Relaxed structures from a DFT study of C on Si's site in SiC (P63mc)

They can include metastable forms and reference structures, such as a clean host or a free molecule. Learned potentials proposed many of the starting structures, and made any amorphous part.

A periodic cell (C81Si79), relaxed in HSE06:
160
Lattice="-6.1455 10.6444 0 7.6819 -2.6611 -10.0561 -12.2911 -5.3222 0" pbc="T T T"
Si 4.57 -2.701 -10.05
Si -7.686 2.66 -10.053
C -3.073 5.322 -10.05
Si -0.056 5.309 -10.051
Si 0.054 -5.334 -10.047
Si 1.571 -2.697 -10.049
Si -4.593 2.713 -10.048
Si -1.552 2.708 -10.05
C -3.074 5.323 -8.386
C -6.146 -5.325 -8.173
C -3.07 -5.322 -8.171
C -7.681 -2.658 -8.173
C -4.609 -2.661 -8.172
C -1.537 -2.66 -8.171
C 1.535 -2.659 -8.171
C 4.607 -2.659 -8.172
C -9.222 0 -8.172
C -6.146 0.004 -8.173
C -3.074 0 -8.172
C -0.001 0 -8.172
C 3.074 0.003 -8.17
C -10.757 2.661 -8.171
C -7.684 2.661 -8.168
C -4.611 2.661 -8.168
C -1.537 2.659 -8.171
C 1.538 2.66 -8.171
C -6.147 5.323 -8.168
C -0.001 5.321 -8.173
Si -4.593 4.446 -7.592
Si -1.556 4.444 -7.595
Si -3.075 7.077 -7.594
Si -4.609 -6.208 -7.542
Si -6.147 -3.549 -7.545
Si -3.072 -3.549 -7.542
Si -0.002 -3.547 -7.542
Si -7.683 -0.885 -7.543
Si -4.611 -0.885 -7.543
Si -1.539 -0.887 -7.54
Si 1.537 -0.886 -7.544
Si 4.609 -0.887 -7.541
Si -9.221 1.774 -7.541
Si -6.147 1.776 -7.539
Si -3.074 1.773 -7.542
Si 0 1.775 -7.544
Si 3.075 1.777 -7.539
Si -7.683 4.435 -7.538
Si 1.533 4.434 -7.544
Si -0.003 7.096 -7.546
C -6.147 -3.548 -5.653
C -3.075 -3.548 -5.651
C -10.758 -0.887 -5.653
C -4.612 -0.886 -5.652
C 1.537 -0.886 -5.653
C -12.292 1.775 -5.656
C 0 1.776 -5.652
C -4.597 4.444 -5.683
C -1.554 4.442 -5.685
C -3.075 7.082 -5.683
C -7.68 -6.207 -5.647
C -9.214 -3.544 -5.645
C -7.683 -0.886 -5.649
C -1.539 -0.887 -5.647
C -9.22 1.775 -5.65
C -6.147 1.773 -5.644
C -3.075 1.768 -5.65
C -10.755 4.437 -5.648
C -7.685 4.437 -5.644
C -6.153 7.1 -5.649
Si -9.217 -5.32 -5.027
Si -6.142 -5.318 -5.019
Si -10.754 -2.66 -5.028
Si -7.675 -2.658 -5.019
Si -4.611 -2.661 -5.038
Si -1.544 -2.658 -5.02
Si -9.221 0 -5.029
Si -6.145 -0.004 -5.018
Si -3.076 -0.007 -5.02
Si 0 0.001 -5.03
Si -10.756 2.662 -5.029
Si -7.684 2.661 -5.024
Si -4.607 2.666 -5.04
Si -1.54 2.665 -5.041
Si -9.223 5.327 -5.018
Si -6.142 5.324 -5.04
Si -3.074 5.323 -5.037
Si -0.008 5.322 -5.044
Si -4.609 7.98 -5.041
Si -1.54 7.98 -5.041
C -4.61 -2.662 -3.166
C -12.295 -0.003 -3.152
C -9.218 -5.321 -3.141
C -10.749 -2.661 -3.141
C -7.667 -2.658 -3.125
C -9.218 -0.002 -3.144
C -6.143 -0.013 -3.124
C -3.079 -0.014 -3.126
C -0.001 -0.001 -3.144
C -13.83 2.664 -3.149
C -10.757 2.661 -3.144
C -7.685 2.659 -3.137
C -4.609 2.664 -3.149
C -1.537 2.659 -3.149
C -12.282 5.333 -3.125
C -9.229 5.331 -3.124
C -6.145 5.321 -3.15
C -3.073 5.323 -3.149
C -7.698 7.985 -3.126
C -4.612 7.983 -3.15
Si -10.755 -4.437 -2.513
Si -7.681 -4.435 -2.505
Si -12.289 -1.777 -2.517
Si -9.207 -1.774 -2.511
Si -6.109 -1.795 -2.478
Si -3.11 -1.796 -2.479
Si -13.826 0.889 -2.519
Si -10.756 0.885 -2.519
Si -7.68 0.88 -2.511
Si -4.61 0.889 -2.51
Si -1.542 0.879 -2.516
Si -15.367 3.548 -2.517
Si -6.145 3.548 -2.515
Si -3.071 3.549 -2.518
Si -12.289 3.556 -2.515
Si -9.224 3.552 -2.511
Si -7.681 6.207 -2.51
Si -4.609 6.209 -2.518
Si -10.755 6.25 -2.478
Si -6.155 8.869 -2.515
C -10.759 -4.439 -0.622
C -12.284 -1.784 -0.624
C -9.178 -1.776 -0.62
C -13.819 0.898 -0.626
C -10.751 0.886 -0.625
C -7.665 0.863 -0.62
C -4.609 0.894 -0.62
C -1.559 0.854 -0.625
C -15.376 3.549 -0.624
C -6.144 3.548 -0.623
C -12.276 3.583 -0.623
C -9.231 3.572 -0.621
C -3.068 3.55 -0.625
C -13.832 6.207 -0.616
C -7.678 6.205 -0.62
C -4.61 6.209 -0.626
C -6.186 8.867 -0.624
C -5.965 -1.877 -0.549
C -10.755 6.417 -0.55
C -9.402 8.765 -0.55
Si -10.737 -2.665 -0.001
Si -15.36 0.006 -0.004
Si -12.289 -0.003 -0.002
Si -9.211 -0.003 0
Si -0.01 -0.005 -0.001
Si -1.541 2.645 -0.003
Si -13.824 2.679 -0.002
Si -10.756 2.667 -0.001
Si -7.681 2.661 -0.001
Si -4.607 2.664 0.001
Si -6.145 5.32 0.001
Si -4.629 7.982 -0.002

A periodic cell (C81Si79), relaxed in DD-r2SCAN (15.1% exact exchange):
160
Lattice="-6.1389 10.6328 0 7.6736 -2.6582 -10.0475 -12.2777 -5.3164 0" pbc="T T T"
Si 0.051 -5.328 -10.036
Si -1.527 -2.661 -10.046
Si 1.569 -2.692 -10.038
Si 4.566 -2.697 -10.04
Si 3.071 0.002 -10.045
Si -7.678 2.657 -10.043
Si -4.59 2.709 -10.037
Si -1.549 2.704 -10.039
Si 1.535 2.656 -10.045
C -3.07 5.317 -10.039
Si -0.054 5.303 -10.04
C -3.07 5.317 -8.368
C -6.139 -5.319 -8.165
C -3.067 -5.316 -8.163
C -7.673 -2.656 -8.165
C -4.604 -2.658 -8.164
C -1.535 -2.657 -8.163
C 1.533 -2.656 -8.162
C 4.602 -2.656 -8.163
C -9.212 0 -8.164
C -6.139 0.004 -8.164
C -3.071 0 -8.164
C -0.001 0 -8.163
C 3.071 0.003 -8.161
C -10.746 2.658 -8.163
C -7.676 2.658 -8.16
C -4.606 2.658 -8.16
C -1.535 2.656 -8.163
C 1.536 2.658 -8.162
C -6.141 5.317 -8.16
C -0.001 5.316 -8.164
Si -4.59 4.44 -7.582
Si -1.553 4.439 -7.585
Si -3.071 7.071 -7.584
Si -4.604 -6.202 -7.534
Si -6.14 -3.545 -7.537
Si -3.069 -3.545 -7.534
Si -0.002 -3.543 -7.534
Si -7.674 -0.884 -7.535
Si -4.606 -0.885 -7.535
Si -1.537 -0.886 -7.533
Si 1.536 -0.885 -7.536
Si 4.603 -0.886 -7.533
Si -9.211 1.772 -7.533
Si -6.141 1.774 -7.531
Si -3.071 1.771 -7.534
Si 0 1.773 -7.536
Si 3.071 1.775 -7.531
Si -7.674 4.43 -7.531
Si 1.531 4.429 -7.535
Si -0.003 7.088 -7.538
C -4.593 4.439 -5.675
C -1.551 4.437 -5.677
C -3.072 7.075 -5.676
C -7.672 -6.201 -5.641
C -9.205 -3.541 -5.639
C -6.141 -3.545 -5.647
C -3.071 -3.544 -5.645
C -10.747 -0.886 -5.646
C -7.674 -0.885 -5.642
C -4.607 -0.886 -5.646
C -1.537 -0.886 -5.641
C 1.535 -0.885 -5.646
C -12.279 1.773 -5.649
C -9.211 1.773 -5.644
C -6.141 1.771 -5.639
C -3.071 1.766 -5.644
C 0 1.774 -5.646
C -10.744 4.432 -5.642
C -7.677 4.432 -5.638
C -6.146 7.092 -5.643
Si -9.207 -5.315 -5.021
Si -6.135 -5.312 -5.014
Si -10.742 -2.657 -5.022
Si -7.667 -2.655 -5.014
Si -4.606 -2.658 -5.032
Si -1.543 -2.656 -5.014
Si -9.211 0 -5.023
Si -6.139 -0.004 -5.013
Si -3.073 -0.006 -5.014
Si 0 0.001 -5.023
Si -10.745 2.659 -5.023
Si -7.676 2.658 -5.018
Si -4.602 2.663 -5.033
Si -1.538 2.661 -5.035
Si -9.213 5.321 -5.013
Si -6.135 5.318 -5.033
Si -3.071 5.317 -5.032
Si -0.008 5.316 -5.037
Si -4.604 7.972 -5.035
Si -1.538 7.971 -5.034
C -4.605 -2.659 -3.16
C -9.208 -5.315 -3.138
C -10.738 -2.658 -3.137
C -7.659 -2.655 -3.122
C -12.282 -0.003 -3.148
C -9.208 -0.002 -3.14
C -6.136 -0.012 -3.121
C -3.076 -0.014 -3.123
C -0.002 -0.001 -3.14
C -13.815 2.661 -3.145
C -10.746 2.658 -3.14
C -7.677 2.656 -3.133
C -4.604 2.661 -3.145
C -1.535 2.656 -3.145
C -12.269 5.327 -3.122
C -9.219 5.325 -3.121
C -6.138 5.315 -3.145
C -3.069 5.317 -3.145
C -7.689 7.976 -3.123
C -4.607 7.974 -3.145
Si -10.744 -4.432 -2.51
Si -7.673 -4.43 -2.502
Si -12.276 -1.775 -2.514
Si -9.198 -1.773 -2.507
Si -6.103 -1.793 -2.476
Si -3.106 -1.794 -2.478
Si -13.811 0.888 -2.515
Si -10.744 0.884 -2.515
Si -7.671 0.879 -2.507
Si -4.605 0.888 -2.506
Si -1.54 0.878 -2.512
Si -15.351 3.544 -2.513
Si -9.214 3.549 -2.507
Si -6.139 3.544 -2.512
Si -3.068 3.545 -2.514
Si -12.275 3.552 -2.511
Si -10.743 6.243 -2.477
Si -7.673 6.2 -2.506
Si -4.604 6.202 -2.514
Si -6.148 8.859 -2.512
C -10.747 -4.434 -0.62
C -5.966 -1.871 -0.551
C -12.271 -1.781 -0.622
C -9.17 -1.774 -0.619
C -13.805 0.896 -0.624
C -10.739 0.886 -0.623
C -7.658 0.863 -0.619
C -4.604 0.893 -0.618
C -1.556 0.854 -0.622
C -15.359 3.545 -0.622
C -6.138 3.544 -0.621
C -3.065 3.546 -0.623
C -12.263 3.578 -0.621
C -9.221 3.568 -0.619
C -13.817 6.2 -0.614
C -7.67 6.198 -0.618
C -4.605 6.202 -0.624
C -10.743 6.402 -0.551
C -9.384 8.759 -0.551
C -6.178 8.857 -0.622
Si -10.726 -2.662 0.001
Si -15.343 0.005 -0.002
Si -12.276 -0.002 -0.001
Si -0.01 -0.005 0.001
Si -1.539 2.643 -0.001
Si -13.81 2.675 -0.001
Si -10.744 2.664 0
Si -7.672 2.659 0.001
Si -4.623 7.973 0

A periodic cell (C81Si79), relaxed in r2SCAN:
160
Lattice="-6.1557 10.662 0 7.6947 -2.6655 -10.0772 -12.3115 -5.331 0" pbc="T T T"
Si 0.051 -5.343 -10.066
Si -1.532 -2.669 -10.075
Si 1.573 -2.699 -10.068
Si 4.579 -2.703 -10.069
Si 0.001 0 -10.076
Si 3.08 0.002 -10.074
Si -7.699 2.665 -10.073
Si -4.603 2.716 -10.067
Si -1.553 2.711 -10.068
Si 1.539 2.664 -10.075
C -3.078 5.331 -10.069
Si -0.053 5.317 -10.07
C -3.079 5.331 -8.39
C -6.156 -5.333 -8.189
C -3.076 -5.331 -8.187
C -7.694 -2.663 -8.189
C -4.617 -2.666 -8.188
C -1.539 -2.665 -8.187
C 1.537 -2.663 -8.187
C 4.615 -2.664 -8.187
C -9.238 0 -8.188
C -6.156 0.004 -8.188
C -3.079 0 -8.188
C -0.001 0 -8.188
C 3.079 0.003 -8.186
C -10.775 2.666 -8.187
C -7.697 2.665 -8.184
C -4.618 2.665 -8.185
C -1.539 2.664 -8.187
C 1.54 2.665 -8.187
C -6.158 5.331 -8.184
C -0.001 5.33 -8.188
Si -4.617 -6.219 -7.556
Si -6.157 -3.555 -7.559
Si -3.078 -3.554 -7.556
Si -0.002 -3.553 -7.556
Si -7.696 -0.887 -7.557
Si -4.619 -0.887 -7.557
Si -1.541 -0.889 -7.555
Si 1.54 -0.887 -7.558
Si 4.616 -0.888 -7.555
Si -9.237 1.777 -7.555
Si -6.158 1.778 -7.553
Si -3.079 1.776 -7.557
Si 0 1.778 -7.558
Si 3.08 1.78 -7.553
Si -7.696 4.442 -7.553
Si 1.535 4.441 -7.558
Si -4.602 4.452 -7.604
Si -1.557 4.451 -7.607
Si -3.08 7.091 -7.606
Si -0.003 7.108 -7.56
C -7.693 -6.218 -5.658
C -9.23 -3.551 -5.656
C -6.158 -3.554 -5.664
C -3.08 -3.554 -5.662
C -10.776 -0.888 -5.663
C -7.696 -0.887 -5.659
C -4.62 -0.888 -5.662
C -1.542 -0.888 -5.658
C 1.539 -0.887 -5.663
C -12.313 1.778 -5.666
C -9.236 1.777 -5.66
C -6.157 1.776 -5.655
C -3.08 1.771 -5.66
C 0 1.779 -5.663
C -10.773 4.444 -5.659
C -7.698 4.444 -5.655
C -1.555 4.449 -5.694
C -4.606 4.451 -5.692
C -6.163 7.112 -5.66
C -3.08 7.094 -5.692
Si -0.008 5.331 -5.051
Si -9.232 -5.329 -5.036
Si -6.152 -5.327 -5.029
Si -10.772 -2.664 -5.036
Si -7.689 -2.662 -5.028
Si -4.618 -2.666 -5.046
Si -1.547 -2.663 -5.029
Si -9.236 0 -5.037
Si -6.156 -0.004 -5.028
Si -3.081 -0.006 -5.029
Si 0 0.001 -5.038
Si -10.774 2.666 -5.038
Si -7.697 2.665 -5.033
Si -4.615 2.67 -5.048
Si -1.543 2.669 -5.049
Si -9.238 5.335 -5.028
Si -6.152 5.332 -5.048
Si -3.079 5.332 -5.046
Si -4.617 7.993 -5.049
Si -1.542 7.993 -5.049
C -4.618 -2.666 -3.17
C -12.315 -0.003 -3.157
C -13.853 2.668 -3.154
C -4.617 2.668 -3.154
C -1.539 2.664 -3.155
C -6.155 5.329 -3.155
C -3.078 5.332 -3.155
C -4.62 7.996 -3.155
C -9.233 -5.33 -3.147
C -10.767 -2.666 -3.146
C -7.68 -2.663 -3.131
C -9.233 -0.002 -3.149
C -6.153 -0.012 -3.131
C -3.084 -0.014 -3.133
C -0.002 -0.001 -3.15
C -10.775 2.666 -3.15
C -7.698 2.664 -3.142
C -12.303 5.342 -3.132
C -9.244 5.339 -3.131
C -7.71 7.998 -3.132
Si -10.773 -4.444 -2.517
Si -7.694 -4.442 -2.509
Si -12.31 -1.78 -2.521
Si -9.223 -1.778 -2.515
Si -6.12 -1.797 -2.484
Si -3.114 -1.799 -2.485
Si -13.849 0.89 -2.523
Si -10.773 0.887 -2.522
Si -7.692 0.882 -2.514
Si -4.617 0.89 -2.513
Si -1.544 0.88 -2.52
Si -15.393 3.554 -2.52
Si -12.309 3.562 -2.519
Si -9.239 3.558 -2.515
Si -6.156 3.553 -2.519
Si -3.076 3.555 -2.522
Si -7.694 6.217 -2.513
Si -4.617 6.219 -2.522
Si -10.773 6.259 -2.484
Si -6.165 8.884 -2.519
C -10.777 -4.446 -0.622
C -5.984 -1.875 -0.553
C -12.305 -1.786 -0.624
C -9.195 -1.779 -0.621
C -13.843 0.899 -0.626
C -10.769 0.888 -0.625
C -7.679 0.866 -0.621
C -4.617 0.895 -0.62
C -1.56 0.857 -0.624
C -15.401 3.554 -0.624
C -12.297 3.587 -0.623
C -9.246 3.577 -0.621
C -6.154 3.554 -0.623
C -3.073 3.556 -0.625
C -13.855 6.217 -0.616
C -7.691 6.215 -0.62
C -4.618 6.219 -0.626
C -10.772 6.417 -0.553
C -9.407 8.785 -0.554
C -6.194 8.882 -0.624
Si -10.756 -2.669 0.001
Si -15.385 0.005 -0.001
Si -12.31 -0.002 -0.001
Si -0.01 -0.005 0.001
Si -13.848 2.682 0
Si -10.773 2.671 0.001
Si -1.543 2.65 -0.001
Si -4.635 7.995 0
